Relaxed structures: P41212 Ti5Si4(001) on Pnma Na2S5(001)

5 cells of Ti5Si4(001) on 2 of Na2S5(001), with [2-10] along [010]; the film is strained by +1.4% and −3.7% in the plane and +0.7% along its normal. The learned potential PET-MAD placed the film on the substrate, for up to three pairs of terminations. DFT then relaxed up to 6 Å on each side of the interface, with the rest of the substrate held and the rest of the film rigid, and the same atoms of each slab alone.

The interface (56 Na, 140 S, 80 Si and 100 Ti atoms), relaxed in r2SCAN+rVV10:
376
Lattice="0 14.3853 0 -15.1466 0 0 0 0 46.08" pbc="T T F"
Na -12.075 3.6 6.699
Na -4.502 3.6 6.699
S -9.669 10.797 6.861
S -2.096 10.797 6.861
S -12.992 1.233 7.465
S -5.419 1.233 7.465
S -12.962 5.976 7.474
S -5.389 5.976 7.474
S -10.621 9.113 7.589
S -3.047 9.113 7.589
S -10.599 12.499 7.58
S -3.026 12.499 7.58
Na -15.137 0 8.694
Na -7.563 0 8.694
Na -15.133 7.182 8.695
Na -7.56 7.182 8.695
S -11.779 1.873 8.999
S -4.206 1.873 8.999
S -11.753 5.321 9.005
S -4.18 5.321 9.005
S -9.768 8.656 9.424
S -2.195 8.656 9.424
S -9.767 12.914 9.434
S -2.193 12.914 9.434
Na -7.923 10.786 9.632
Na -0.349 10.786 9.632
S -8.708 3.591 9.733
S -1.135 3.591 9.733
S -12.533 3.601 9.919
S -4.959 3.601 9.919
Na -11.62 10.786 9.967
Na -4.046 10.786 9.967
S -13.531 12.856 10.345
S -5.958 12.856 10.345
S -13.537 8.715 10.351
S -5.963 8.715 10.351
S -7.942 1.936 10.702
S -0.369 1.936 10.702
S -7.94 5.253 10.697
S -0.366 5.253 10.697
Na -11.355 0.011 11.299
Na -3.782 0.011 11.299
Na -11.352 7.181 11.303
Na -3.778 7.181 11.303
S -14.794 9.102 11.942
S -7.221 9.102 11.942
S -14.786 12.475 11.937
S -7.213 12.475 11.937
S -9.147 1.474 12.305
S -1.573 1.474 12.305
S -9.142 5.711 12.302
S -1.569 5.711 12.302
Na -11.018 3.596 12.448
Na -3.445 3.596 12.448
S -10.28 10.789 12.612
S -2.707 10.789 12.612
S -14.067 10.789 12.892
S -6.493 10.789 12.892
Na -14.752 3.596 13.01
Na -7.179 3.596 13.01
S -12.899 1.467 13.237
S -5.326 1.467 13.237
S -12.899 5.726 13.237
S -5.326 5.726 13.237
S -11.049 9.109 13.544
S -3.475 9.109 13.544
S -11.049 12.469 13.544
S -3.475 12.469 13.544
Na -7.573 0 14.187
Na 0 0 14.187
Na -7.573 7.193 14.187
Na 0 7.193 14.187
S -11.671 1.916 14.829
S -4.098 1.916 14.829
S -11.671 5.276 14.829
S -4.098 5.276 14.829
S -9.821 8.66 15.137
S -2.247 8.66 15.137
S -9.821 12.918 15.137
S -2.247 12.918 15.137
Na -7.968 10.789 15.364
Na -0.395 10.789 15.364
S -8.653 3.596 15.482
S -1.08 3.596 15.482
S -12.44 3.596 15.761
S -4.867 3.596 15.761
Na -11.755 10.789 15.88
Na -4.181 10.789 15.88
S -13.607 8.66 16.107
S -6.034 8.66 16.107
S -13.607 12.918 16.107
S -6.034 12.918 16.107
S -7.885 1.916 16.414
S -0.311 1.916 16.414
S -7.885 5.276 16.414
S -0.311 5.276 16.414
Na -11.36 0 17.056
Na -3.787 0 17.056
Na -11.36 7.193 17.056
Na -3.787 7.193 17.056
S -14.835 9.109 17.699
S -7.262 9.109 17.699
S -14.835 12.469 17.699
S -7.262 12.469 17.699
S -9.113 1.467 18.006
S -1.539 1.467 18.006
S -9.113 5.726 18.006
S -1.539 5.726 18.006
Na -10.965 3.596 18.234
Na -3.392 3.596 18.234
S -10.28 10.789 18.352
S -2.707 10.789 18.352
S -14.067 10.789 18.631
S -6.493 10.789 18.631
Na -14.752 3.596 18.749
Na -7.179 3.596 18.749
S -12.899 1.467 18.976
S -5.326 1.467 18.976
S -12.899 5.726 18.976
S -5.326 5.726 18.976
S -11.049 9.109 19.284
S -3.475 9.109 19.284
S -11.049 12.469 19.284
S -3.475 12.469 19.284
Na -7.573 0 19.926
Na 0 0 19.926
Na -7.573 7.193 19.926
Na 0 7.193 19.926
S -11.671 1.916 20.569
S -4.098 1.916 20.569
S -11.671 5.276 20.569
S -4.098 5.276 20.569
S -9.821 8.66 20.876
S -2.247 8.66 20.876
S -9.821 12.918 20.876
S -2.247 12.918 20.876
Na -7.968 10.789 21.103
Na -0.395 10.789 21.103
S -8.653 3.596 21.221
S -1.08 3.596 21.221
S -12.434 3.579 21.519
S -4.868 3.608 21.514
S -5.921 8.68 21.546
S -6.059 12.911 21.682
S -13.529 8.909 21.9
Na -11.532 10.844 21.851
Na -4.094 10.877 21.944
S -13.531 13.086 21.893
S -0.282 1.908 22.086
S -7.804 1.957 22.224
S -0.29 5.248 22.236
S -7.971 5.285 22.19
Na -11.482 7.124 22.651
Na -3.806 14.354 22.664
Na -3.822 7.412 22.91
S -7.248 8.958 23.092
S -7.414 12.323 23.145
S -14.804 12.607 23.43
Na -11.128 13.902 23.41
S -1.569 1.474 23.64
S -9.327 5.668 23.722
S -14.522 9.242 23.678
S -1.555 5.75 23.805
S -8.954 1.462 23.898
Na -3.436 3.689 24.074
S -6.62 10.623 24.096
Na -10.957 3.474 24.217
Na -14.489 3.435 24.33
S -10.116 11.222 24.298
S -5.463 5.831 24.506
S -13.884 11.12 24.504
Na -7.196 3.68 24.639
S -3.92 12.303 24.597
S -4.976 1.455 24.774
S -3.074 10.44 24.771
Na -6.869 14.083 24.98
S -12.708 1.306 25.054
S -12.439 5.891 25.329
Na -8.688 7.979 25.278
S -4.456 8.967 25.427
Na -0.188 0.108 25.532
Na -12.571 8.714 25.733
Na -15.107 6.401 25.986
S -3.443 1.032 26.128
S -10.285 10.192 26.062
S -6.4 6.655 26.167
S -0.421 9.192 26.422
S -0.589 2.747 26.879
Na -4.706 11.466 26.946
S -10.59 13.264 26.852
S -7.532 12.176 26.982
S -13.06 0.884 27.087
S -10.725 3.546 27.062
S -1.853 12.337 27.059
S -5.008 3.73 27.151
Ti -11.679 5.737 27.529
Ti -5.471 8.436 27.553
Ti -14.906 11.179 27.593
Ti -2.808 2.701 27.686
Ti -8.714 14.259 27.735
S -10.264 7.633 27.9
Ti -9.691 11.411 28.093
Ti -12.764 2.852 28.344
Ti -6.299 5.603 28.286
Ti -3.447 14.29 28.281
Si -13.256 7.708 28.434
Si -7.049 10.352 28.404
Si -10.061 1.862 28.47
Si -3.716 4.948 28.499
Ti -0.852 8.598 28.524
Si -12.558 12.183 28.604
Si -0.808 13.507 28.574
Si -0.3 3.863 28.716
Si -8.861 6.17 28.718
Si -3.298 9.383 28.725
Si -6.162 0.672 28.756
Ti -11.387 14.286 28.99
Ti -0.712 1.447 29.223
Ti -9.803 4.111 29.324
Ti -8.353 8.464 29.341
Ti -12.877 9.951 29.327
Ti -2.213 11.455 29.347
Ti -6.812 12.79 29.261
Ti -5.254 2.846 29.371
Ti -14.242 5.749 29.44
Ti -3.78 7.154 29.46
Si -10.413 9.742 29.949
Si -13.422 1.034 29.988
Si -3.083 1.681 30.011
Si -7.348 3.95 30.006
Si -12.108 4.646 30.009
Si -1.333 6.645 29.951
Si -6.134 7.476 29.983
Si -0.056 10.356 30.049
Si -4.341 12.56 29.956
Si -9.189 13.18 29.985
Ti -8.197 1.356 30.33
Ti -11.138 7.101 30.34
Ti -5.231 9.998 30.341
Ti -14.308 12.829 30.406
Ti -2.188 4.149 30.465
Ti -11.225 2.302 30.782
Ti -8.194 10.898 30.754
Ti -2.135 13.808 30.819
Ti -5.127 5.17 30.861
Ti -14.239 8.046 30.853
Ti -14.126 3.247 31.243
Ti -11.156 11.882 31.208
Ti -5.049 0.346 31.293
Ti -8.069 6.121 31.315
Ti -2.04 8.96 31.295
Si -15.1 0.654 31.608
Si -9.004 3.494 31.64
Si -12.039 9.268 31.617
Si -6.013 12.155 31.61
Si -10.275 0.059 31.69
Si -2.948 6.371 31.676
Si -7.213 8.672 31.742
Si -4.192 2.899 31.777
Si -13.219 5.805 31.784
Si -1.175 11.542 31.786
Ti -12.65 0.396 32.31
Ti -6.564 3.269 32.332
Ti -0.481 6.133 32.314
Ti -5.047 7.559 32.345
Ti -9.601 9.02 32.276
Ti -3.565 11.9 32.305
Ti -8.108 13.31 32.316
Ti -2.019 1.801 32.365
Ti -11.069 4.662 32.362
Ti -14.127 10.426 32.369
Si -6.928 0.936 32.963
Si -0.844 3.815 32.975
Si -9.952 6.704 32.973
Si -3.893 9.576 32.975
Si -12.973 12.454 32.963
Si -12.349 2.68 33.113
Si -6.284 5.556 33.135
Si -0.235 8.425 33.129
Si -9.333 11.313 33.096
Si -3.266 14.182 33.127
Ti -9.607 1.811 33.509
Ti -3.549 4.688 33.509
Ti -12.637 7.565 33.509
Ti -6.578 10.442 33.509
Ti -0.519 13.319 33.509
Ti -14.7 1.75 33.893
Ti -8.641 4.627 33.893
Ti -2.582 7.504 33.893
Ti -11.67 10.381 33.893
Ti -5.612 13.258 33.893
Ti -4.636 1.714 34.276
Ti -13.723 4.591 34.276
Ti -7.665 7.468 34.276
Ti -1.606 10.345 34.276
Ti -10.694 13.222 34.276
Si -7.326 2.572 34.649
Si -1.268 5.449 34.649
Si -10.356 8.326 34.649
Si -4.297 11.203 34.649
Si -13.385 14.08 34.649
Si -1.908 0.828 34.811
Si -10.996 3.705 34.811
Si -4.937 6.582 34.811
Si -14.025 9.46 34.811
Si -7.967 12.337 34.811
Ti -7.584 0.239 35.409
Ti -12.173 1.655 35.446
Ti -1.525 3.116 35.409
Ti -6.114 4.532 35.446
Ti -10.613 5.993 35.409
Ti -0.055 7.409 35.446
Ti -4.554 8.87 35.409
Ti -9.143 10.286 35.446
Ti -13.642 11.747 35.409
Ti -3.085 13.163 35.446
Si -10.026 0.58 36.027
Si -3.967 3.457 36.027
Si -13.055 6.334 36.027
Si -6.996 9.211 36.027
Si -0.938 12.088 36.027
Si -5.203 0.005 36.154
Si -14.291 2.882 36.154
Si -8.232 5.759 36.154
Si -2.174 8.636 36.154
Si -11.261 11.513 36.154
Ti -15.141 0.275 36.484
Ti -9.083 3.152 36.484
Ti -3.024 6.029 36.484
Ti -12.112 8.906 36.484
Ti -6.053 11.783 36.484
Ti -6.189 2.22 36.944
Ti -0.131 5.097 36.944
Ti -9.219 7.974 36.944
Ti -3.16 10.851 36.944
Ti -12.248 13.728 36.944
Ti -3.213 1.28 37.475
Ti -12.301 4.157 37.475
Ti -6.243 7.034 37.475
Ti -0.184 9.911 37.475
Ti -9.272 12.788 37.475
Si -8.373 0.893 37.74
Si -2.314 3.77 37.74
Si -11.402 6.647 37.74
Si -5.343 9.524 37.74
Si -14.431 12.401 37.74
Si -13.157 1.647 37.802
Si -7.099 4.524 37.802
Si -1.04 7.402 37.802
Si -10.128 10.279 37.802
Si -4.069 13.156 37.802
Ti -10.787 1.238 38.418
Ti -4.728 4.115 38.418
Ti -13.816 6.992 38.418
Ti -7.757 9.869 38.418
Ti -1.699 12.746 38.418
Ti -0.175 2.76 38.491
Ti -9.263 5.637 38.491
Ti -3.205 8.514 38.491
Ti -12.293 11.391 38.491
Ti -6.234 14.268 38.491
Si -1.135 0.619 39.02
Si -10.223 3.496 39.02
Si -4.164 6.373 39.02
Si -13.252 9.25 39.02
Si -7.194 12.127 39.02
Ti -7.771 2.708 39.306
Ti -1.712 5.585 39.306
Ti -10.8 8.462 39.306
Ti -4.742 11.339 39.306
Ti -13.83 14.216 39.306
Si -5.277 1.944 39.422
Si -14.365 4.821 39.422
Si -8.306 7.698 39.422
Si -2.248 10.575 39.422
Si -11.335 13.452 39.422

The strained slab of P41212 Ti5Si4(001) alone (80 Si and 100 Ti atoms), relaxed in r2SCAN+rVV10:
180
Lattice="0 14.3853 0 -15.1466 0 0 0 0 25.6" pbc="T T F"
Ti -2.669 2.837 7.02
Ti -11.757 5.714 7.02
Ti -5.698 8.591 7.02
Ti -14.787 11.468 7.02
Ti -8.728 14.345 7.02
Si -10.315 1.915 7.427
Si -4.256 4.792 7.427
Si -13.344 7.669 7.427
Si -7.285 10.546 7.427
Si -1.226 13.423 7.427
Ti -3.731 0.014 7.602
Ti -12.819 2.891 7.602
Ti -6.76 5.768 7.602
Ti -0.701 8.645 7.602
Ti -9.789 11.522 7.602
Si -6.298 0.687 7.719
Si -0.24 3.564 7.719
Si -9.328 6.441 7.719
Si -3.269 9.318 7.719
Si -12.357 12.195 7.719
Ti -0.789 1.272 8.408
Ti -9.877 4.149 8.408
Ti -3.819 7.027 8.408
Ti -12.906 9.904 8.408
Ti -6.848 12.781 8.408
Ti -5.268 2.753 8.502
Ti -14.356 5.63 8.502
Ti -8.297 8.507 8.502
Ti -2.239 11.384 8.502
Ti -11.327 14.261 8.502
Si -13.469 1.01 9.09
Si -7.41 3.888 9.09
Si -1.352 6.765 9.09
Si -10.44 9.642 9.09
Si -4.381 12.519 9.09
Si -3.087 1.725 9.221
Si -12.175 4.602 9.221
Si -6.117 7.48 9.221
Si -0.058 10.356 9.221
Si -9.146 13.233 9.221
Ti -8.305 1.334 9.414
Ti -2.247 4.211 9.414
Ti -11.334 7.088 9.414
Ti -5.276 9.965 9.414
Ti -14.364 12.842 9.414
Ti -11.265 2.277 9.959
Ti -5.206 5.154 9.959
Ti -14.294 8.031 9.959
Ti -8.235 10.908 9.959
Ti -2.177 13.786 9.959
Ti -5.083 0.348 10.411
Ti -14.171 3.225 10.411
Ti -8.112 6.102 10.411
Ti -2.053 8.979 10.411
Ti -11.141 11.856 10.411
Si -15.127 0.625 10.744
Si -9.069 3.502 10.744
Si -3.01 6.379 10.744
Si -12.098 9.256 10.744
Si -6.04 12.133 10.744
Si -10.279 0.037 10.922
Si -4.221 2.915 10.922
Si -13.309 5.792 10.922
Si -7.25 8.669 10.922
Si -1.191 11.546 10.922
Ti -12.675 0.379 11.438
Ti -6.617 3.256 11.438
Ti -0.558 6.133 11.438
Ti -9.646 9.01 11.438
Ti -3.587 11.887 11.438
Ti -2.044 1.791 11.523
Ti -11.132 4.668 11.523
Ti -5.073 7.545 11.523
Ti -14.161 10.422 11.523
Ti -8.102 13.299 11.523
Si -6.942 0.936 12.116
Si -0.884 3.813 12.116
Si -9.972 6.69 12.116
Si -3.913 9.567 12.116
Si -13.001 12.444 12.116
Si -12.383 2.664 12.263
Si -6.324 5.541 12.263
Si -0.265 8.418 12.263
Si -9.353 11.295 12.263
Si -3.295 14.172 12.263
Ti -9.641 1.802 12.651
Ti -3.582 4.679 12.651
Ti -12.67 7.556 12.651
Ti -6.612 10.433 12.651
Ti -0.553 13.31 12.651
Ti -14.733 1.741 13.036
Ti -8.674 4.618 13.036
Ti -2.616 7.495 13.036
Ti -11.704 10.372 13.036
Ti -5.645 13.249 13.036
Ti -4.669 1.705 13.418
Ti -13.757 4.582 13.418
Ti -7.698 7.459 13.418
Ti -1.64 10.336 13.418
Ti -10.728 13.213 13.418
Si -7.36 2.562 13.791
Si -1.301 5.44 13.791
Si -10.389 8.317 13.791
Si -4.331 11.194 13.791
Si -13.419 14.071 13.791
Si -1.942 0.819 13.953
Si -11.03 3.696 13.953
Si -4.971 6.573 13.953
Si -14.059 9.45 13.953
Si -8 12.327 13.953
Ti -7.617 0.23 14.551
Ti -12.206 1.646 14.588
Ti -1.558 3.107 14.551
Ti -6.148 4.523 14.588
Ti -10.646 5.984 14.551
Ti -0.089 7.4 14.588
Ti -4.588 8.861 14.551
Ti -9.177 10.277 14.588
Ti -13.676 11.738 14.551
Ti -3.118 13.154 14.588
Si -10.059 0.571 15.17
Si -4.001 3.448 15.17
Si -13.089 6.325 15.17
Si -7.03 9.202 15.17
Si -0.971 12.079 15.17
Si -14.324 2.873 15.296
Si -8.266 5.75 15.296
Si -2.207 8.627 15.296
Si -11.295 11.504 15.296
Si -5.236 14.381 15.296
Ti -0.028 0.265 15.626
Ti -9.116 3.142 15.626
Ti -3.057 6.019 15.626
Ti -12.145 8.896 15.626
Ti -6.087 11.774 15.626
Ti -6.223 2.21 16.086
Ti -0.164 5.087 16.086
Ti -9.252 7.964 16.086
Ti -3.193 10.841 16.086
Ti -12.281 13.719 16.086
Ti -3.247 1.271 16.617
Ti -12.335 4.148 16.617
Ti -6.276 7.025 16.617
Ti -0.217 9.902 16.617
Ti -9.305 12.779 16.617
Si -8.406 0.884 16.882
Si -13.191 1.638 16.944
Si -2.347 3.761 16.882
Si -7.132 4.515 16.944
Si -11.435 6.638 16.882
Si -1.073 7.392 16.944
Si -5.377 9.515 16.882
Si -10.161 10.269 16.944
Si -14.465 12.392 16.882
Si -4.103 13.146 16.944
Ti -10.82 1.228 17.56
Ti -0.209 2.75 17.633
Ti -4.761 4.106 17.56
Ti -9.297 5.627 17.633
Ti -13.849 6.983 17.56
Ti -3.238 8.504 17.633
Ti -7.791 9.86 17.56
Ti -12.326 11.381 17.633
Ti -1.732 12.737 17.56
Ti -6.267 14.258 17.633
Si -1.169 0.61 18.163
Si -10.257 3.487 18.163
Si -4.198 6.364 18.163
Si -13.286 9.241 18.163
Si -7.227 12.118 18.163
Ti -7.804 2.699 18.448
Ti -1.746 5.576 18.448
Ti -10.834 8.453 18.448
Ti -4.775 11.33 18.448
Ti -13.863 14.207 18.448
Si -5.31 1.934 18.564
Si -14.398 4.811 18.564
Si -8.34 7.688 18.564
Si -2.281 10.566 18.564
Si -11.369 13.443 18.564

The interface (56 Na, 140 S, 80 Si and 100 Ti atoms), relaxed in r2SCAN+rVV10:
376
Lattice="0 14.3853 0 -15.1466 0 0 0 0 48" pbc="T T F"
S -8.735 3.549 6.906
S -1.162 3.549 6.906
S -7.835 5.215 7.719
S -0.261 5.215 7.719
S -8.042 1.834 7.834
S -0.469 1.834 7.834
Na -11.105 0.124 9.061
Na -3.532 0.124 9.061
S -8.931 5.837 9.338
S -1.358 5.837 9.338
S -9.04 1.645 9.646
S -1.467 1.645 9.646
Na -10.874 3.897 9.723
Na -3.301 3.897 9.723
S -10.183 10.632 9.747
S -2.61 10.632 9.747
Na -14.733 3.736 10.165
Na -7.16 3.736 10.165
S -12.948 1.521 10.446
S -5.375 1.521 10.446
S -12.842 5.784 10.544
S -5.269 5.784 10.544
S -10.914 8.956 10.659
S -3.34 8.956 10.659
S -11.056 12.281 10.693
S -3.483 12.281 10.693
Na -7.592 7.168 11.421
Na -0.019 7.168 11.421
Na -7.606 0.08 11.534
Na -0.032 0.08 11.534
S -11.69 1.924 12.046
S -4.117 1.924 12.046
S -11.67 5.304 12.146
S -4.096 5.304 12.146
S -9.861 12.89 12.263
S -2.287 12.89 12.263
S -9.813 8.654 12.381
S -2.24 8.654 12.381
Na -7.989 10.78 12.647
Na -0.415 10.78 12.647
S -8.621 3.622 12.714
S -1.048 3.622 12.714
S -12.439 3.581 13.032
S -4.865 3.581 13.032
Na -11.734 10.73 13.078
Na -4.16 10.73 13.078
S -13.626 8.677 13.324
S -6.052 8.677 13.324
S -13.622 12.882 13.317
S -6.048 12.882 13.317
S -7.873 1.931 13.671
S -0.3 1.931 13.671
S -7.877 5.306 13.656
S -0.304 5.306 13.656
Na -11.36 0 14.299
Na -3.787 0 14.299
Na -11.36 7.193 14.299
Na -3.787 7.193 14.299
S -14.835 9.109 14.941
S -7.262 9.109 14.941
S -14.835 12.469 14.941
S -7.262 12.469 14.941
S -9.113 1.467 15.249
S -1.539 1.467 15.249
S -9.113 5.726 15.249
S -1.539 5.726 15.249
Na -10.965 3.596 15.476
Na -3.392 3.596 15.476
S -10.28 10.789 15.594
S -2.707 10.789 15.594
S -14.067 10.789 15.874
S -6.493 10.789 15.874
Na -14.752 3.596 15.992
Na -7.179 3.596 15.992
S -12.899 1.467 16.219
S -5.326 1.467 16.219
S -12.899 5.726 16.219
S -5.326 5.726 16.219
S -11.049 9.109 16.527
S -3.475 9.109 16.527
S -11.049 12.469 16.527
S -3.475 12.469 16.527
Na -7.573 0 17.169
Na 0 0 17.169
Na -7.573 7.193 17.169
Na 0 7.193 17.169
S -11.671 1.916 17.811
S -4.098 1.916 17.811
S -11.671 5.276 17.811
S -4.098 5.276 17.811
S -9.821 8.66 18.119
S -2.247 8.66 18.119
S -9.821 12.918 18.119
S -2.247 12.918 18.119
Na -7.968 10.789 18.346
Na -0.395 10.789 18.346
S -8.653 3.596 18.464
S -1.08 3.596 18.464
S -12.44 3.596 18.744
S -4.867 3.596 18.744
Na -11.755 10.789 18.862
Na -4.181 10.789 18.862
S -13.607 8.66 19.089
S -6.034 8.66 19.089
S -13.607 12.918 19.089
S -6.034 12.918 19.089
S -7.885 1.916 19.396
S -0.311 1.916 19.396
S -7.885 5.276 19.396
S -0.311 5.276 19.396
Na -11.36 0 20.039
Na -3.787 0 20.039
Na -11.36 7.193 20.039
Na -3.787 7.193 20.039
S -14.835 9.109 20.681
S -7.262 9.109 20.681
S -14.835 12.469 20.681
S -7.262 12.469 20.681
S -9.113 1.467 20.989
S -1.539 1.467 20.989
S -9.113 5.726 20.989
S -1.539 5.726 20.989
Na -10.965 3.596 21.216
Na -3.392 3.596 21.216
S -10.28 10.789 21.334
S -2.707 10.789 21.334
S -14.067 10.789 21.613
S -6.493 10.789 21.613
Na -14.752 3.596 21.731
Na -7.179 3.596 21.731
S -12.899 1.467 21.959
S -5.326 1.467 21.959
S -12.899 5.726 21.959
S -5.326 5.726 21.959
S -11.049 9.109 22.266
S -3.475 9.109 22.266
S -11.049 12.469 22.266
S -3.475 12.469 22.266
Na -7.573 0 22.909
Na 0 0 22.909
Na -7.573 7.193 22.909
Na 0 7.193 22.909
S -4.085 1.925 23.543
S -11.65 1.879 23.556
S -11.69 5.31 23.573
S -4.123 5.378 23.606
S -9.833 8.628 23.889
S -2.276 8.66 23.868
S -2.261 12.901 23.887
S -1.016 3.525 23.964
S -9.916 12.835 23.963
S -8.496 3.968 24.09
Na -0.395 10.807 24.276
S -12.428 3.585 24.476
S -4.841 3.642 24.48
Na -4.329 10.742 24.622
Na -11.968 10.711 24.717
S -0.131 5.204 24.833
S -13.717 8.555 24.826
S -0.231 1.808 24.883
S -7.789 2.185 24.86
S -6.159 12.79 25.136
S -7.676 5.564 25.208
Na -7.927 10.471 25.2
S -14.026 13.041 25.719
Na -3.859 14.316 25.75
Na -11.476 14.348 25.775
Na -11.47 7.369 25.923
S -1.481 5.927 26.209
S -9.076 1.569 26.34
Na -2.668 3.585 26.331
S -5.663 8.741 26.342
S -14.805 9.355 26.439
S -1.384 1.301 26.492
Na -10.647 3.929 26.672
S -8.952 6.091 26.731
Na -2.543 8.641 26.656
Na -5.098 6.146 26.931
S -7.044 12.519 26.985
Na -14.391 3.24 27.054
S -0.355 12.802 27.134
Na -7.373 3.538 27.442
Na -14.968 7.132 27.895
S -7.125 9.011 27.922
S -12.607 5.711 28.109
S -10.404 0.165 28.318
S -4.401 3.469 28.265
S -5.444 11.828 28.324
S -5.184 0.341 28.396
S -11.523 9.124 28.428
S -14.761 11.329 28.547
S -2.891 6.666 28.656
S -13.61 0.79 28.973
Si -9.86 8.025 29.326
Si -6.917 1.157 29.356
S -10.153 3.771 29.356
Si -0.746 4.089 29.443
S -6.604 5.458 29.356
Si -3.695 9.858 29.426
Si -12.762 12.215 29.432
S -1.748 1.046 29.504
Ti -9.415 1.625 29.862
Ti -3.237 4.708 29.881
Ti -7.364 7.601 29.884
Ti -6.349 10.345 29.87
Ti -0.225 13.389 29.861
Ti -4.261 1.802 29.995
Ti -13.429 4.63 30.026
Ti -12.374 7.364 29.978
Ti -1.258 10.402 30.073
Ti -10.403 13.086 30.07
Ti -5.441 13.326 30.485
Si -11.874 0.853 30.612
Ti -11.399 10.325 30.602
Ti -14.665 1.902 30.701
Ti -2.45 7.687 30.697
Ti -8.465 4.718 30.763
Si -8.713 9.604 30.784
Si -2.554 12.384 30.784
Si -5.646 3.761 30.948
Si -14.704 6.617 30.875
Si -5.008 8.421 30.981
Si -7.971 14.064 30.977
Si -2.033 2.73 31.083
Si -14.043 11.169 31.155
Si -11.076 5.489 31.253
Ti -11.417 3.11 31.565
Ti -5.41 6.092 31.603
Ti -2.337 0.312 31.709
Ti -14.517 8.894 31.701
Ti -8.449 11.834 31.712
Ti -12.927 13.273 31.73
Ti -6.838 1.783 31.764
Ti -9.919 7.529 31.751
Ti -0.785 4.662 31.875
Ti -3.84 10.439 31.852
Si -6.006 11.531 32.244
Si -4.711 0.65 32.337
Si -9.005 2.792 32.315
Si -2.959 5.782 32.29
Si -12.064 8.615 32.32
Si -15.061 14.371 32.322
Si -13.759 3.548 32.404
Si -7.736 6.478 32.402
Si -1.681 9.324 32.436
Si -10.809 12.126 32.411
Ti -9.881 0.261 32.708
Ti -6.875 8.975 32.732
Ti -3.821 3.185 32.809
Ti -0.818 11.823 32.794
Ti -12.948 6.061 32.862
Ti -12.87 1.246 33.156
Ti -6.822 4.169 33.181
Ti -0.743 7.02 33.197
Ti -9.839 9.886 33.198
Ti -3.77 12.776 33.154
Ti -0.672 2.201 33.569
Ti -9.76 5.034 33.586
Ti -3.701 7.994 33.617
Ti -12.781 10.836 33.65
Ti -6.72 13.739 33.594
Si -10.68 2.45 33.956
Si -4.626 5.39 33.969
Si -13.705 8.261 34.006
Si -7.634 11.132 33.984
Si -1.576 13.992 34.01
Si -5.823 1.894 34.143
Si -8.859 7.651 34.139
Si -11.872 13.412 34.125
Si -14.905 4.75 34.201
Si -2.784 10.544 34.181
Ti -5.189 10.877 34.636
Ti -3.66 0.772 34.7
Ti -8.22 2.238 34.665
Ti -12.726 3.639 34.735
Ti -2.167 5.125 34.661
Ti -6.693 6.54 34.734
Ti -11.251 8.001 34.679
Ti -0.629 9.406 34.742
Ti -9.717 12.282 34.722
Ti -14.263 13.751 34.665
Si -2.507 2.802 35.341
Si -11.595 5.679 35.341
Si -5.537 8.556 35.341
Si -14.625 11.433 35.341
Si -8.566 14.31 35.341
Si -14.014 1.655 35.497
Si -7.956 4.532 35.497
Si -1.897 7.409 35.497
Si -10.985 10.286 35.497
Si -4.926 13.163 35.497
Ti -11.248 0.789 35.879
Ti -5.189 3.666 35.879
Ti -14.277 6.543 35.879
Ti -8.218 9.42 35.879
Ti -2.16 12.297 35.879
Ti -1.19 0.738 36.252
Ti -10.278 3.615 36.252
Ti -4.22 6.492 36.252
Ti -13.308 9.369 36.252
Ti -7.249 12.246 36.252
Ti -6.279 0.687 36.641
Ti -0.221 3.564 36.641
Ti -9.309 6.441 36.641
Ti -3.25 9.318 36.641
Ti -12.338 12.195 36.641
Si -8.955 1.553 37.011
Si -2.897 4.43 37.011
Si -11.985 7.307 37.011
Si -5.926 10.184 37.011
Si -15.014 13.061 37.011
Si -12.655 2.699 37.165
Si -6.597 5.576 37.165
Si -0.538 8.454 37.165
Si -9.626 11.331 37.165
Si -3.567 14.208 37.165
Ti -13.821 0.633 37.846
Ti -3.162 2.111 37.802
Ti -7.762 3.51 37.846
Ti -12.25 4.988 37.802
Ti -1.704 6.388 37.846
Ti -6.192 7.865 37.802
Ti -10.792 9.264 37.846
Ti -0.133 10.742 37.802
Ti -4.733 12.142 37.846
Ti -9.221 13.619 37.802
Si -5.602 2.435 38.408
Si -14.69 5.312 38.408
Si -8.632 8.189 38.408
Si -2.573 11.066 38.408
Si -11.661 13.943 38.408
Si -0.779 1.849 38.542
Si -9.867 4.726 38.542
Si -3.808 7.603 38.542
Si -12.896 10.48 38.542
Si -6.837 13.357 38.542
Ti -10.736 2.137 38.78
Ti -4.677 5.014 38.78
Ti -13.765 7.891 38.78
Ti -7.706 10.768 38.78
Ti -1.648 13.645 38.78
Ti -7.796 1.196 39.334
Ti -1.737 4.073 39.334
Ti -10.825 6.95 39.334
Ti -4.766 9.827 39.334
Ti -13.854 12.704 39.334
Ti -4.785 0.243 39.637
Ti -13.873 3.12 39.637
Ti -7.815 5.997 39.637
Ti -1.756 8.874 39.637
Ti -10.844 11.751 39.637
Si -10.037 0.002 40.18
Si -3.979 2.879 40.18
Si -13.067 5.756 40.18
Si -7.008 8.633 40.18
Si -0.95 11.51 40.18
Si -14.902 0.523 40.264
Si -8.843 3.4 40.264
Si -2.784 6.277 40.264
Si -11.872 9.154 40.264
Si -5.814 12.031 40.264
Ti -12.49 0.199 40.757
Ti -1.853 1.803 40.836
Ti -6.431 3.076 40.757
Ti -10.941 4.68 40.836
Ti -0.372 5.953 40.757
Ti -4.882 7.557 40.836
Ti -9.46 8.83 40.757
Ti -13.97 10.434 40.836
Ti -3.402 11.707 40.757
Ti -7.911 13.311 40.836
Si -11.837 2.476 41.136
Si -5.779 5.353 41.136
Si -14.867 8.23 41.136
Si -8.808 11.107 41.136
Si -2.749 13.984 41.136
